Relaxed surfaces of Zr4ON (I41md)

Miller indices refer to the conventional cell with roughly a = 7.7 Å, c = 6.6 Å. A slab's termination, or an adsorbate's site, needn't be the most stable one. Unless it was free, the lattice is the bulk crystal's, which may come from another functional.

A (101) slab (6 N, 6 O and 24 Zr atoms), relaxed in r2SCAN with the first 12 atoms held:
36
Lattice="6.3323 0 0 -1.7163 6.0953 0 0 0 28.9226" pbc="T T F"
O 4.279 1.555 12.493
Zr -0.717 5.338 13.506
O 1.113 3.952 13.742
Zr -0.229 2.156 13.758
Zr 2.479 5.731 13.758
Zr 2.937 2.571 13.974
N 5.99 0.259 14.982
Zr 1.029 4.017 16.039
Zr 1.463 0.88 16.216
N 2.824 2.657 16.23
Zr 4.166 4.448 16.216
Zr 4.629 1.29 16.429
O 0.883 4.127 7.787
O 5.722 0.462 8.625
Zr 3.907 1.837 8.736
Zr 0.746 2.282 8.788
Zr 2.622 4.759 8.788
Zr -0.495 5.171 8.939
N 2.527 2.882 10
Zr 5.641 0.524 11.045
Zr 2.454 0.937 11.22
Zr 4.379 3.479 11.22
N -0.611 5.259 11.192
Zr 1.191 3.893 11.46
O -0.334 5.049 17.488
Zr 2.717 2.738 18.493
O 4.542 1.356 18.755
Zr -0.422 3.126 18.758
Zr 1.493 5.654 18.758
Zr -1.676 6.065 18.952
N 1.381 3.75 19.979
Zr 4.522 1.371 20.985
Zr 1.256 1.824 21.109
Zr 3.2 4.392 21.109
Zr 0.014 4.785 21.34
N 6.309 0.017 21.38

A (310) slab (10 N, 10 O and 40 Zr atoms), relaxed in r2SCAN with the first 20 atoms held:
60
Lattice="6.5933 0 0 -3.2967 12.0893 0 0 0 26.3816" pbc="T T F"
O -1.67 9.671 11.127
N 1.616 9.671 11.127
Zr 1.598 1.71 11.422
Zr 4.945 1.709 11.417
Zr 0 8.172 11.627
Zr 3.246 8.168 11.628
O -0.022 6.045 12.336
N 3.264 6.045 12.336
Zr 0 3.917 13.045
Zr 3.246 3.922 13.043
Zr 1.598 10.379 13.25
Zr -1.648 10.381 13.254
N 1.616 2.418 13.545
O 4.923 2.418 13.545
Zr -1.699 6.546 13.839
Zr 1.649 6.544 13.835
Zr 0 0.918 14.044
Zr 3.246 0.914 14.046
N -0.033 10.88 14.754
O 3.275 10.88 14.754
O 3.291 8.396 7.854
N -0.031 8.362 8.115
Zr -0.031 6.368 8.428
Zr 3.295 6.39 8.405
O 1.657 4.91 8.539
Zr 1.578 0.602 8.586
Zr 4.948 0.627 8.574
N 4.892 4.887 8.562
Zr -1.702 9.262 8.878
Zr 1.659 9.28 8.869
Zr -0.079 3.346 9.13
Zr 3.311 3.375 9.159
N -0.026 1.205 9.912
O 3.263 1.205 9.891
Zr 0 11.225 10.774
Zr 3.248 11.204 10.767
Zr 1.653 5.482 10.853
Zr 4.893 5.488 10.864
Zr -0.046 8.766 15.563
Zr 3.295 8.756 15.57
Zr 1.602 2.999 15.731
Zr 4.946 2.999 15.739
N -1.681 7.229 15.978
O 1.626 7.23 15.99
Zr -1.649 11.448 16.231
Zr 1.601 11.45 16.202
Zr -0.048 5.654 16.353
Zr 3.293 5.654 16.374
N -0.027 3.529 17.228
O 3.27 3.528 17.238
Zr 3.313 1.34 18.024
Zr -0.06 1.358 18.046
Zr -1.674 7.601 18.137
Zr 1.623 7.644 18.177
Zr 1.579 4.117 18.542
O -1.674 11.849 18.53
N 1.618 11.868 18.494
Zr 4.955 4.097 18.559
Zr 0.012 10.334 18.592
Zr 3.23 10.334 18.578

A (211) slab (8 N, 8 O and 32 Zr atoms), relaxed in r2SCAN with the first 18 atoms held:
48
Lattice="6.3323 0 0 -1.1835 10.0266 0 0 0 26.9852" pbc="T T F"
Zr -0.467 9.808 11.508
Zr 3.686 4.592 11.637
O 3.769 2.291 11.78
Zr 2.67 10.023 11.922
Zr 0.519 4.841 12.026
N 2.325 6.126 12.534
Zr 4.12 7.401 13.045
Zr 1.945 2.182 13.177
N 0.875 9.955 13.293
Zr 0.983 7.687 13.414
Zr 5.111 2.434 13.571
O 0.603 3.748 14.057
Zr 2.433 5.067 14.543
Zr -0.93 9.878 14.673
O -0.847 7.576 14.816
Zr 5.57 5.282 14.957
Zr 3.419 0.1 15.062
N 5.225 1.386 15.57
Zr 0.601 2.027 7.678
O 2.242 3.317 8.033
Zr 4.283 4.014 8.499
Zr 0.569 9.104 8.589
O 0.764 6.982 8.851
Zr 1.003 4.818 8.973
Zr 3.907 9.74 9.088
N 0.662 0.831 9.453
Zr 2.52 2.04 9.981
Zr 5.322 6.911 10.131
N 5.498 4.65 10.195
Zr 5.713 2.374 10.515
Zr 2.16 7.217 10.549
O 3.995 8.494 10.966
Zr 0.706 2.634 16.038
Zr 3.609 7.447 16.158
N 3.747 5.196 16.404
Zr 3.924 2.959 16.592
Zr 0.462 7.807 16.591
O 2.336 9.042 17.099
Zr 5.409 0.235 17.493
Zr 1.859 5.163 17.678
O 1.879 2.888 17.939
Zr 2.2 0.628 17.984
Zr 5.11 5.659 18.115
N 0.581 6.78 18.668
Zr 0.021 2.61 18.987
Zr 2.402 7.869 18.984
N 0.483 0.606 19.262
Zr -0.574 8.54 19.519

A (101) slab (6 N, 6 O and 24 Zr atoms), relaxed in r2SCAN with the first 12 atoms held:
36
Lattice="6.3323 0 0 -1.7163 6.0953 0 0 0 28.9665" pbc="T T F"
Zr -0.717 5.338 12.493
Zr -0.229 2.156 12.745
O 1.113 3.952 12.728
Zr 2.479 5.731 12.745
Zr 2.937 2.571 12.961
N 5.99 0.259 13.968
Zr 1.029 4.017 15.026
Zr 1.463 0.88 15.203
N 2.824 2.657 15.217
Zr 4.166 4.448 15.203
Zr 4.629 1.29 15.416
O -0.337 5.05 16.473
O 5.646 0.52 7.528
Zr 3.871 1.864 7.64
Zr 0.738 2.231 7.851
Zr 2.669 4.781 7.851
Zr -0.522 5.191 8.025
N 2.539 2.873 8.988
Zr 5.636 0.527 10.02
Zr 2.442 0.95 10.21
Zr 4.364 3.487 10.21
N -0.6 5.25 10.212
Zr 1.194 3.891 10.433
O 4.276 1.558 11.482
Zr 2.725 2.732 17.451
Zr -0.431 3.132 17.749
Zr 1.485 5.661 17.749
O 4.553 1.347 17.77
Zr -1.678 6.066 17.94
N 1.407 3.73 18.977
Zr 4.482 1.401 20.054
Zr 1.323 1.824 20.154
Zr 3.219 4.328 20.154
N 6.287 0.034 20.309
Zr -0.005 4.799 20.251
O 3.079 2.464 21.156

A (411) slab (12 N, 12 O and 48 Zr atoms), relaxed in r2SCAN with the first 27 atoms held:
72
Lattice="10.0962 0 0 -3.5635 10.6932 0 0 0 25.6277" pbc="T T F"
Zr -2.644 10.164 10.903
O -0.348 9.945 10.987
Zr 1.94 9.727 11.07
Zr -1.076 4.701 11.302
N 5.769 8.787 11.43
Zr 6.091 2.17 11.567
Zr -0.454 7.799 11.808
Zr 4.062 7.434 11.948
N 1.797 7.621 11.877
Zr 1.043 2.404 12.177
O 7.929 6.447 12.326
Zr 4.714 10.494 12.469
Zr 1.662 5.501 12.688
O 3.957 5.281 12.772
Zr 6.245 5.064 12.855
Zr 3.23 0.038 13.087
N -0.021 4.123 13.216
Zr 6.834 8.2 13.352
Zr 3.851 3.136 13.594
Zr 8.368 2.771 13.733
N 6.103 2.958 13.662
Zr 1.786 8.434 13.962
O 2.139 1.784 14.111
Zr -1.076 5.831 14.254
Zr 5.968 0.838 14.473
Zr 0.455 0.401 14.641
O 8.263 0.618 14.557
Zr 3.854 3.322 7.912
Zr 7.088 8.487 7.899
Zr 1.286 0.975 8.082
N 6.928 6.293 8.247
N 0.524 7.406 8.236
Zr 4.778 6.362 8.292
Zr -0.991 6.131 8.519
Zr 5.989 1.061 8.711
O 2.925 5.102 8.682
Zr -0.153 9.26 8.812
O -1.067 3.97 9.127
Zr 6.748 4.138 9.065
Zr 1.201 3.748 9.375
Zr 4.718 9.264 9.536
N 5.028 2.75 9.635
Zr 1.91 6.903 9.715
Zr 8.876 1.823 9.956
N 1.056 1.616 10.088
Zr 3.334 1.432 10.304
O 7.166 0.416 10.439
Zr 6.803 7.029 10.468
Zr 4.038 4.494 10.681
Zr 3.906 6.066 14.843
Zr 1.056 3.558 15.06
N 0.719 10.163 15.06
Zr 4.577 9.132 15.248
N 6.859 8.968 15.459
Zr -0.956 8.753 15.589
Zr 6.027 3.723 15.795
O 2.887 7.822 15.922
Zr 3.243 1.241 16.054
Zr 6.696 6.826 16.157
Zr 1.144 6.403 16.437
O -1.095 6.573 16.434
Zr 8.06 1.324 16.677
N 4.993 5.467 16.838
Zr 1.856 9.553 16.783
Zr -1.218 4.437 17.042
Zr 3.182 4.182 17.236
N 0.965 4.311 17.281
O 7.352 3.161 17.387
Zr 6.575 9.664 17.454
Zr 4.11 7.178 17.648
Zr 0.89 2.162 17.712
O 2.916 2.208 17.954

A (411) slab (12 N, 12 O and 48 Zr atoms), relaxed in r2SCAN with the first 27 atoms held:
72
Lattice="10.0962 0 0 -3.5635 10.6932 0 0 0 25.6268" pbc="T T F"
Zr 2.404 8.798 10.986
O 4.7 8.578 11.07
Zr 6.988 8.36 11.154
Zr 3.972 3.334 11.385
N 0.721 7.42 11.514
Zr 1.043 0.804 11.65
Zr 4.594 6.432 11.892
Zr -0.986 6.068 12.031
N 6.846 6.254 11.96
Zr 6.091 1.037 12.26
O 2.881 5.081 12.409
Zr -0.334 9.127 12.552
Zr 6.71 4.134 12.771
Zr 1.197 3.697 12.939
O -1.091 3.915 12.855
Zr 4.714 9.364 13.17
N 5.027 2.757 13.299
Zr 1.786 6.833 13.435
N 1.055 1.591 13.745
Zr 8.899 1.769 13.677
Zr 3.32 1.404 13.816
Zr 6.834 7.067 14.045
O 7.187 0.417 14.194
Zr 3.972 4.464 14.338
O -0.348 9.945 14.641
Zr -2.644 10.164 14.557
Zr 1.94 9.727 14.724
O 0.003 7.011 7.649
Zr 2.006 7.041 7.92
Zr 8.909 1.938 7.99
Zr 2.805 10.287 8.166
N 1.896 4.907 8.325
N 5.547 6.077 8.344
Zr -0.295 5.04 8.365
Zr 4.081 4.745 8.626
O 8.014 3.744 8.777
Zr -2.616 10.392 8.806
Zr 4.959 7.951 8.906
Zr 1.705 2.778 9.147
O 3.978 2.593 9.214
Zr 6.262 2.383 9.461
Zr -0.354 7.937 9.571
N -0.023 1.385 9.72
Zr 6.948 5.509 9.823
Zr 3.836 0.46 10.038
N 6.101 0.25 10.169
Zr 8.378 0.068 10.397
Zr 1.759 5.66 10.558
O -1.425 9.729 10.553
Zr -1.01 3.122 10.773
Zr -1.152 4.69 14.937
Zr 6.128 2.203 15.147
N 5.772 8.796 15.165
Zr -0.478 7.764 15.339
N 1.804 7.601 15.541
Zr 4.094 7.386 15.671
Zr 0.958 2.325 15.911
O 7.922 6.456 16.009
Zr 4.706 10.607 16.089
Zr 1.654 5.451 16.238
Zr 6.19 5.046 16.526
O 3.944 5.203 16.511
Zr -0.501 10.682 16.776
N -0.028 4.094 16.931
Zr 6.897 8.201 16.877
Zr 3.851 3.052 17.128
Zr 8.202 2.867 17.323
N 6.011 2.925 17.359
O 2.3 1.805 17.486
Zr 1.545 8.261 17.543
Zr 5.864 0.705 17.704
Zr -0.941 5.794 17.724

A (314) slab (16 N, 16 O and 64 Zr atoms), relaxed in r2SCAN with the first 41 atoms held:
96
Lattice="6.3323 0 0 2.8998 22.3467 0 0 0 27.0676" pbc="T T F"
Zr 4.387 10.274 11.323
Zr 7.553 10.727 11.44
Zr 5.813 21.909 11.396
O 4.279 3.464 11.586
N 2.557 14.64 11.577
Zr 5.615 7.379 11.728
Zr 3.928 18.538 11.768
Zr 7.065 18.999 11.844
Zr 2.479 7.818 11.886
O 1.113 6.08 12.267
N 5.724 17.256 12.258
Zr 4.363 15.521 12.642
Zr 6.103 4.333 12.685
Zr 2.937 4.786 12.802
Zr 7.529 15.968 12.758
N 4.274 8.699 12.939
O 8.895 19.87 12.948
Zr 0.999 1.437 13.09
Zr 5.645 12.597 13.13
Zr 4.195 1.877 13.248
Zr 2.449 13.058 13.206
O 2.83 0.139 13.629
N 7.44 11.315 13.62
Zr 6.079 9.58 14.003
Zr 4.387 20.739 14.047
Zr 2.913 10.027 14.12
Zr 7.553 21.191 14.164
N 5.99 2.758 14.301
O 4.279 13.928 14.31
Zr 1.029 6.656 14.492
Zr 5.615 17.843 14.452
Zr 4.166 7.116 14.568
Zr 2.479 18.282 14.61
N 2.824 5.374 14.982
O 7.446 16.545 14.991
Zr 1.463 3.638 15.365
Zr 6.103 14.797 15.408
Zr 4.629 4.085 15.482
Zr 2.937 15.25 15.526
O 5.996 7.987 15.672
N 4.274 19.163 15.663
O 5.498 21.293 7.768
Zr 3.754 2.738 7.924
Zr 0.636 3.247 8.038
O 5.656 1.461 8.109
Zr 7.26 22.064 8.582
Zr 1.247 0.261 8.675
N 2.481 4.182 8.797
O 7.213 15.381 9.141
Zr 3.808 7.979 9.244
Zr 8.505 19.261 9.225
Zr 5.329 19.739 9.183
Zr 6.924 8.458 9.333
N 5.657 6.777 9.446
O 3.999 17.922 9.424
Zr 4.443 4.967 9.835
Zr 1.28 5.591 9.998
Zr 2.631 16.202 9.979
Zr 5.851 16.656 10.049
O 2.482 9.42 10.174
N 7.138 20.573 10.219
Zr 5.605 2.091 10.424
Zr 2.407 2.581 10.548
Zr 7.087 13.814 10.543
Zr 3.908 13.346 10.574
O 5.721 12.063 10.837
N 1.092 0.808 10.871
Zr 8.997 21.435 11.274
Zr 7.299 11.886 15.82
Zr 2.724 0.628 15.868
Zr 5.822 1.209 15.991
Zr 4.167 12.371 15.989
O 2.818 10.64 16.353
N 7.478 21.766 16.432
Zr 6.109 20.02 16.617
Zr 1.545 8.84 16.702
Zr 2.923 20.48 16.746
Zr 4.704 9.377 16.841
N 5.984 13.25 17.024
O 1.485 2.005 17.108
Zr 2.624 5.869 17.217
Zr 7.406 17.061 17.177
Zr 4.142 17.556 17.204
Zr 5.845 6.516 17.419
O 4.649 4.666 17.798
Zr 3.37 2.956 17.863
N 2.866 15.852 17.868
Zr 6.543 3.485 17.991
Zr 7.826 14.099 17.982
Zr 4.639 14.589 18.122
N 1.427 7.291 18.432
Zr 2.731 11.1 18.536
Zr 5.794 11.703 18.594
Zr 3.319 8.205 19.226
N 4.594 9.94 19.177
Zr 6.483 8.757 19.369

A (210) slab (12 N, 12 O and 48 Zr atoms), relaxed in r2SCAN with the first 28 atoms held:
72
Lattice="6.5933 0 0 0 17.0969 0 0 0 25.2581" pbc="T T F"
O 3.275 1.71 10.919
N 6.561 1.71 10.919
N 1.616 10.258 10.919
O 4.923 10.258 10.919
Zr 1.649 6.132 11.215
Zr 4.894 6.13 11.211
Zr 0 8.844 11.626
Zr 3.246 8.84 11.628
Zr 3.297 16.801 11.922
Zr 6.543 16.805 11.92
Zr 1.598 2.419 12.337
Zr 4.945 2.417 12.333
N 3.264 6.839 12.629
O 6.572 6.839 12.629
O 1.627 15.387 12.629
N 4.912 15.387 12.629
Zr 1.598 11.259 12.921
Zr 4.945 11.261 12.925
Zr 3.297 13.973 13.336
Zr 6.543 13.97 13.338
Zr 0 4.833 13.632
Zr 3.246 4.837 13.63
Zr 1.649 7.546 14.043
Zr 4.894 7.548 14.047
N 1.616 3.419 14.339
O 4.923 3.419 14.339
O 3.275 11.968 14.339
N 6.561 11.968 14.339
O 4.905 16.935 7.728
Zr 1.671 12.953 7.928
N 6.586 8.587 8.007
Zr 4.886 12.97 7.954
Zr 3.335 15.627 8.102
Zr 6.488 15.68 8.154
Zr 6.555 6.676 8.632
Zr 3.312 6.716 8.764
Zr 1.616 9.591 8.769
Zr 4.954 9.55 8.765
O 1.645 5.258 9.042
N 4.889 5.235 9.065
N 3.255 13.668 9.223
O 6.586 13.662 9.202
Zr 4.945 1.026 9.446
Zr 1.578 0.917 9.655
Zr 3.317 3.797 9.871
Zr 6.511 3.776 9.865
Zr 3.242 11.734 10.339
Zr 6.592 11.722 10.296
Zr 1.645 14.438 10.6
Zr 4.895 14.425 10.622
Zr 1.661 16.376 14.633
Zr 4.894 16.352 14.654
Zr 6.59 1.96 14.935
Zr 3.259 1.991 14.979
Zr 3.308 9.856 15.374
Zr 6.536 9.905 15.392
Zr 4.955 12.728 15.624
Zr 1.605 12.676 15.791
N 3.278 0.024 16.048
O 6.549 0.037 16.052
O 1.639 8.443 16.198
N 4.909 8.467 16.183
Zr 1.661 4.166 16.447
Zr 4.872 4.234 16.46
Zr 6.51 6.958 16.464
Zr 3.297 7.005 16.68
Zr 0.048 15.102 17.132
Zr 3.205 15.15 17.193
Zr 1.633 0.711 17.308
Zr 4.876 0.739 17.317
O 3.24 5.103 17.422
N 1.632 13.877 17.459

A (100) slab (6 N, 6 O and 24 Zr atoms), relaxed in r2SCAN:
36
Lattice="6.5933 0 0 0 7.646 0 0 0 25.8159" pbc="T T F"
Zr 1.659 3.823 7.675
Zr 4.871 3.823 7.681
N 1.606 0 9.007
O 4.929 0 8.999
Zr 3.239 1.548 9.084
Zr 0.008 1.55 9.109
N 3.271 3.823 9.124
O 6.566 3.823 9.112
Zr 0.008 6.096 9.109
Zr 3.239 6.098 9.084
Zr 1.655 3.823 10.669
Zr 4.896 3.823 10.671
Zr 1.597 0 11.331
Zr 4.948 0 11.321
O 3.273 0 12.908
N 6.562 0 12.908
Zr 3.304 2.244 12.908
Zr 6.54 2.24 12.908
O 1.626 3.823 12.908
N 4.916 3.823 12.908
Zr 3.304 5.402 12.908
Zr 6.54 5.406 12.908
Zr 1.597 0 14.485
Zr 4.948 0 14.495
Zr 1.655 3.823 15.147
Zr 4.896 3.823 15.145
Zr 3.239 1.548 16.732
Zr 0.008 1.55 16.707
N 3.271 3.823 16.692
O 6.566 3.823 16.704
Zr 0.008 6.096 16.707
Zr 3.239 6.098 16.732
N 1.606 0 16.809
O 4.929 0 16.817
Zr 1.659 3.823 18.141
Zr 4.871 3.823 18.135

A (510) slab (14 N, 14 O and 56 Zr atoms), relaxed in r2SCAN with the first 30 atoms held:
84
Lattice="6.5933 0 0 -3.2967 19.4934 0 0 0 25.6059" pbc="T T F"
Zr 3.297 7.548 10.993
Zr -0.051 7.552 10.993
O 1.627 5.998 11.303
N 4.912 5.998 11.303
Zr -0.051 4.444 11.614
Zr 3.297 4.448 11.613
Zr -1.699 13.934 11.998
Zr 1.649 13.935 12.003
N -0.033 2.249 12.053
O 3.275 2.249 12.053
Zr -1.648 10.057 12.104
Zr 1.598 10.058 12.108
Zr 3.297 0.05 12.493
Zr 6.543 0.055 12.492
O -1.67 17.994 12.803
N 1.616 17.994 12.803
Zr 0 16.444 13.113
Zr 3.246 16.44 13.114
Zr 1.649 6.438 13.502
Zr 4.894 6.437 13.498
Zr 1.598 2.56 13.607
Zr 4.945 2.559 13.603
O -0.022 14.245 13.553
N 3.264 14.245 13.553
Zr 0 12.046 13.992
Zr 3.246 12.051 13.992
O -1.67 10.496 14.302
N 1.616 10.496 14.302
Zr 0 8.947 14.612
Zr 3.246 8.942 14.613
Zr -1.636 17.048 7.653
Zr 1.576 17.051 7.666
N 1.617 1.727 8.243
O 4.92 1.742 8.202
Zr 0.009 3.249 8.307
Zr 3.232 3.25 8.319
Zr 0.013 0.139 8.544
Zr 3.236 0.129 8.528
O 3.268 17.377 9.044
Zr 1.626 5.804 9.074
Zr 4.916 5.828 9.107
Zr 1.58 9.414 9.132
Zr 4.954 9.422 9.118
N -0.026 17.372 9.057
Zr -0.06 15.083 9.507
Zr 3.306 15.086 9.531
N -1.69 13.529 9.723
O 1.63 13.533 9.731
Zr -0.058 11.984 10.068
Zr 3.305 11.995 10.102
Zr 4.944 1.899 10.533
O 3.271 9.738 10.528
N -0.031 9.756 10.544
Zr 1.6 1.89 10.557
Zr -1.647 17.657 10.574
Zr 1.603 17.651 10.584
Zr -1.651 18.388 15.014
Zr 1.601 18.388 15.008
O -0.03 6.77 15.086
N 3.268 6.758 15.069
Zr -1.7 14.58 15.084
Zr 1.652 14.582 15.093
Zr 0.01 4.529 15.51
Zr 3.238 4.541 15.544
N 1.605 3.01 15.892
O 4.926 2.998 15.879
Zr 0.005 1.456 16.082
Zr 3.234 1.458 16.103
Zr 1.653 7.111 16.498
Zr 4.877 7.133 16.482
N -0.028 18.686 16.529
O 3.265 18.684 16.545
Zr 1.642 10.639 16.632
Zr -1.689 10.655 16.625
Zr 3.307 16.449 17.023
Zr -0.079 16.462 17.044
Zr -0.031 13.418 17.428
Zr 3.292 13.395 17.437
N -1.704 14.887 17.443
O 1.659 14.874 17.47
N -0.034 11.416 17.574
O 3.288 11.355 17.756
Zr -1.639 18.997 17.944
Zr 1.571 18.996 17.935

A (332) slab (14 N, 14 O and 56 Zr atoms), relaxed in r2SCAN with the first 36 atoms held:
84
Lattice="10.813 0 0 0 11.2713 0 0 0 24.8952" pbc="T T F"
Zr 1.582 4.544 10.663
Zr 6.992 4.501 10.69
Zr 1.118 10.136 10.69
Zr 6.527 10.18 10.663
O 0 0.867 10.869
N 5.407 0.876 10.864
N 2.703 6.512 10.864
O 8.11 6.502 10.869
Zr 9.692 2.876 11.048
Zr 9.231 8.512 11.048
Zr 4.289 2.83 11.07
Zr 3.821 8.465 11.07
Zr 6.989 1.651 12.244
Zr 1.121 7.287 12.244
Zr 1.586 1.608 12.271
Zr 6.524 7.244 12.271
N 8.11 3.619 12.445
N 0 9.255 12.445
O 2.703 3.61 12.451
O 5.407 9.245 12.451
Zr 3.824 5.619 12.629
Zr 4.286 11.255 12.629
Zr 9.227 5.573 12.651
Zr 9.695 11.208 12.651
Zr 6.527 4.394 13.825
Zr 1.582 10.03 13.825
Zr 1.118 4.351 13.852
Zr 6.992 9.987 13.852
N 2.703 0.727 14.027
O 8.11 0.717 14.032
O 0 6.353 14.032
N 5.407 6.362 14.027
Zr 3.821 2.68 14.233
Zr 9.231 2.726 14.211
Zr 4.289 8.316 14.233
Zr 9.692 8.362 14.211
Zr 1.108 4.748 7.681
Zr 6.568 4.823 7.658
Zr 7.002 10.384 7.681
Zr 1.542 10.459 7.658
O 8.06 0.97 7.837
O 0.049 6.606 7.837
N 2.662 0.93 7.854
Zr 3.744 2.701 7.855
Zr 9.219 2.767 7.945
N 5.448 6.565 7.854
Zr 4.366 8.336 7.855
Zr 9.704 8.402 7.945
Zr 1.119 1.831 9.14
Zr 6.516 1.81 9.136
Zr 1.594 7.446 9.136
Zr 6.99 7.467 9.14
O 5.374 3.775 9.173
N 10.78 3.785 9.215
O 2.735 9.41 9.173
N 8.143 9.42 9.215
Zr 3.914 0.056 9.428
Zr 4.196 5.691 9.428
Zr 9.284 0.072 9.451
Zr 9.639 5.708 9.451
Zr 1.176 1.523 15.438
Zr 6.933 7.159 15.438
Zr 6.609 1.519 15.478
Zr 1.501 7.155 15.478
O 5.444 3.45 15.694
N 0.033 3.454 15.697
Zr 4.3 5.42 15.741
O 2.666 9.085 15.694
N 8.076 9.09 15.697
Zr 3.809 11.056 15.741
Zr 9.688 5.389 15.779
Zr 9.235 11.025 15.779
N 5.36 0.623 17.04
Zr 1.604 4.501 17.008
Zr 7.054 4.474 16.977
N 2.749 6.259 17.04
Zr 1.056 10.11 16.977
Zr 6.506 10.136 17.008
O 10.759 0.656 17.07
O 8.163 6.291 17.07
Zr 9.642 2.496 17.185
Zr 9.281 8.131 17.185
Zr 4.327 2.399 17.271
Zr 3.783 8.034 17.271

A (510) slab (14 N, 14 O and 56 Zr atoms), relaxed in r2SCAN with the first 30 atoms held:
84
Lattice="6.5933 0 0 -3.2967 19.4934 0 0 0 25.1123" pbc="T T F"
N 1.616 1.499 10.81
O 4.923 1.499 10.81
Zr -0.051 19.439 11.121
Zr 3.297 19.443 11.12
Zr 1.598 9.436 11.505
Zr 4.945 9.437 11.509
Zr 1.649 5.558 11.61
Zr 4.894 5.559 11.614
N -0.033 17.244 11.56
O 3.275 17.244 11.56
Zr -0.051 15.05 11.998
Zr 3.297 15.045 11.999
N -1.681 13.495 12.309
O 1.627 13.495 12.309
Zr -0.051 11.941 12.62
Zr 3.297 11.946 12.619
Zr 1.598 1.938 13.004
Zr 4.945 1.939 13.009
N -0.033 9.747 13.059
O 3.275 9.747 13.059
Zr -1.648 17.554 13.109
Zr 1.598 17.555 13.114
Zr 3.297 7.548 13.499
Zr -0.051 7.552 13.498
O 1.627 5.998 13.809
N 4.912 5.998 13.809
Zr -0.051 4.444 14.12
Zr 3.297 4.448 14.119
Zr -1.699 13.934 14.504
Zr 1.649 13.935 14.508
O -1.664 16.51 7.709
N 1.613 16.51 7.747
Zr 0.011 18.072 7.787
Zr 3.226 18.07 7.802
Zr 3.251 14.942 8.197
Zr 0.008 14.973 8.188
Zr 4.919 1.213 8.589
Zr 1.62 1.251 8.63
Zr 1.657 4.933 8.647
N 3.255 12.847 8.645
O -0.015 12.858 8.613
Zr 4.876 4.925 8.658
Zr 3.247 10.73 9.145
N 1.605 9.16 9.175
O 4.935 9.176 9.159
Zr 0.008 10.715 9.16
Zr 3.232 7.564 9.548
Zr 0.009 7.578 9.562
O -0.027 5.284 10.033
N 3.267 5.291 10.045
Zr -1.648 16.855 10.044
Zr -1.669 13.138 10.121
Zr 1.624 13.135 10.123
Zr 1.601 16.854 10.073
Zr -0.005 3.069 10.557
Zr 3.249 3.066 10.565
N -0.029 2.275 14.635
Zr -1.644 10.119 14.621
Zr 1.597 10.117 14.607
O 3.266 2.278 14.661
Zr 3.285 0.075 14.999
Zr 6.552 0.073 14.997
O -1.67 17.991 15.239
N 1.611 17.994 15.245
Zr -0.009 16.421 15.518
Zr 3.251 16.427 15.491
Zr 1.58 2.583 16.052
Zr 4.95 2.569 16.06
Zr 1.606 6.202 16.129
Zr 4.941 6.18 16.136
O -0.033 14.274 16.099
N 3.269 14.269 16.075
Zr 0.011 12.042 16.554
Zr 3.22 12.067 16.598
Zr 3.266 8.986 16.943
Zr -0.003 8.969 16.957
O -1.64 10.446 16.999
N 1.594 10.466 16.966
N 3.264 6.974 17.057
O -0.011 6.914 17.246
Zr 1.625 18.307 17.329
Zr -1.683 18.259 17.373
Zr -1.726 14.72 17.488
Zr 1.661 14.698 17.489

A (210) slab (12 N, 12 O and 48 Zr atoms), relaxed in r2SCAN with the first 30 atoms held:
72
Lattice="6.5933 0 0 0 17.0969 0 0 0 24.9661" pbc="T T F"
Zr 1.649 14.384 10.623
Zr 4.894 14.386 10.627
O 3.275 1.71 10.919
N 6.561 1.71 10.919
N 1.616 10.258 10.919
O 4.923 10.258 10.919
Zr 1.649 6.132 11.215
Zr 4.894 6.13 11.211
Zr 0 8.844 11.626
Zr 3.246 8.84 11.628
Zr 3.297 16.801 11.922
Zr 6.543 16.805 11.92
Zr 1.598 2.419 12.337
Zr 4.945 2.417 12.333
N 3.264 6.839 12.629
O 6.572 6.839 12.629
O 1.627 15.387 12.629
N 4.912 15.387 12.629
Zr 1.598 11.259 12.921
Zr 4.945 11.261 12.925
Zr 3.297 13.973 13.336
Zr 6.543 13.97 13.338
Zr 0 4.833 13.632
Zr 3.246 4.837 13.63
Zr 1.649 7.546 14.043
Zr 4.894 7.548 14.047
N 1.616 3.419 14.339
O 4.923 3.419 14.339
O 3.275 11.968 14.339
N 6.561 11.968 14.339
O 4.931 16.92 7.806
O 3.288 8.556 7.859
N 1.607 16.87 7.87
Zr 1.65 12.894 7.96
Zr 4.875 12.883 7.98
N 6.557 8.559 8.077
Zr 3.269 15.705 8.098
Zr 6.57 15.708 8.153
Zr 6.564 6.64 8.69
Zr 3.29 6.653 8.661
Zr 1.646 9.576 8.723
Zr 4.898 9.562 8.735
O 1.654 5.216 9.037
N 4.892 5.203 9.05
O 6.566 13.639 9.198
N 3.263 13.66 9.206
Zr 1.609 0.992 9.548
Zr 4.937 1.012 9.543
Zr 3.31 3.805 9.891
Zr 6.522 3.768 9.874
Zr 3.249 11.721 10.356
Zr 6.592 11.736 10.353
Zr 1.648 16.301 14.67
Zr 4.899 16.307 14.663
Zr 3.246 1.933 14.974
Zr 6.592 1.941 14.988
Zr 3.315 9.872 15.385
Zr 6.532 9.903 15.385
Zr 1.588 12.81 15.661
Zr 4.95 12.782 15.678
N 3.265 17.065 16.046
O 6.57 17.064 16.062
O 1.619 8.423 16.187
N 4.914 8.445 16.168
Zr 1.624 4.17 16.387
Zr 4.917 4.216 16.418
Zr 3.309 6.937 16.535
Zr 6.524 6.948 16.525
Zr 6.574 15.087 17.155
Zr 3.262 15.151 17.186
Zr 1.654 0.669 17.343
Zr 4.88 0.662 17.333
